Relaxed point defects in CdZn2S3 (Cmc21)

Each is one defect in a periodic cell, named by the atoms that it adds and removes. Nearby atoms may have rearranged, and its site needn't be the most stable one. Unless it was free, the lattice is the bulk crystal's, which may come from another functional.

One Zn vacancy (Cd12S36Zn23), relaxed in r2SCAN+rVV10:
71
Lattice="11.7191 0 0 -17.5787 -10.1558 0 0 0 -12.7436" pbc="T T T"
Cd -5.68 -8.914 -12.692
Zn -3.829 -5.686 -12.742
Cd -0.059 -5.586 -12.74
Zn 1.986 -2.292 -12.738
S -11.756 -8.049 -12.102
S -5.861 -4.673 -12.12
S 0.02 -1.229 -12.076
S -7.938 -7.871 -11.928
S 2.083 -4.483 -11.923
S -2.088 -4.363 -11.881
S 3.762 -1.044 -11.898
S 7.924 -1.038 -11.932
S -3.691 -7.758 -11.822
Zn -8.52 -7.682 -9.76
Cd -12.318 -7.845 -9.639
Cd -5.715 -4.666 -9.59
Zn 1.996 -4.62 -9.604
Zn 3.839 -1.283 -9.596
Cd 0.214 -1.143 -9.551
Zn 7.809 -1.056 -9.614
Zn -2.032 -4.315 -9.528
S -0.057 -5.485 -8.925
S 5.865 -2.153 -8.93
S -10.021 -9.039 -8.772
S -4.631 -8.996 -8.845
S -7.88 -5.788 -8.729
S -3.65 -5.69 -8.72
S 2.13 -2.525 -8.675
S -2.003 -2.095 -8.741
S -14.28 -9.31 -8.581
Zn -3.833 -5.554 -6.468
Zn -9.764 -9.039 -6.432
Cd -5.652 -8.983 -6.418
Zn -7.838 -5.721 -6.379
Cd -0.05 -5.58 -6.391
Zn 2.005 -2.356 -6.35
Zn -1.965 -2.202 -6.405
Cd 5.865 -2.237 -6.393
Zn -13.788 -9.07 -6.231
S -11.761 -8.044 -5.765
S -5.872 -4.673 -5.731
S 0.051 -1.261 -5.72
S -7.861 -7.929 -5.645
S 7.929 -1.032 -5.557
S -3.727 -7.697 -5.451
S 2.084 -4.522 -5.52
S -2.07 -4.349 -5.527
S 3.775 -1.106 -5.504
Zn -7.826 -7.913 -3.273
Cd -11.76 -7.935 -3.215
Cd -5.848 -4.569 -3.195
Zn 1.987 -4.529 -3.186
Zn -1.985 -4.439 -3.202
Cd 0.035 -1.148 -3.178
Zn 3.872 -1.15 -3.177
Zn 7.848 -1.089 -3.217
Zn -3.868 -7.837 -3.139
S -5.855 -8.867 -2.506
S -0.019 -5.498 -2.536
S 5.876 -2.12 -2.537
S -13.813 -9.132 -2.372
S -9.651 -9.072 -2.391
S -7.934 -5.757 -2.38
S -3.75 -5.668 -2.335
S 2.086 -2.367 -2.328
S -2.069 -2.278 -2.347
Zn -13.79 -9.003 -0.053
Zn -9.759 -9.049 -0.059
Zn -7.836 -5.685 -0.047
Zn -1.974 -2.231 -0.015
Cd 5.839 -2.227 0
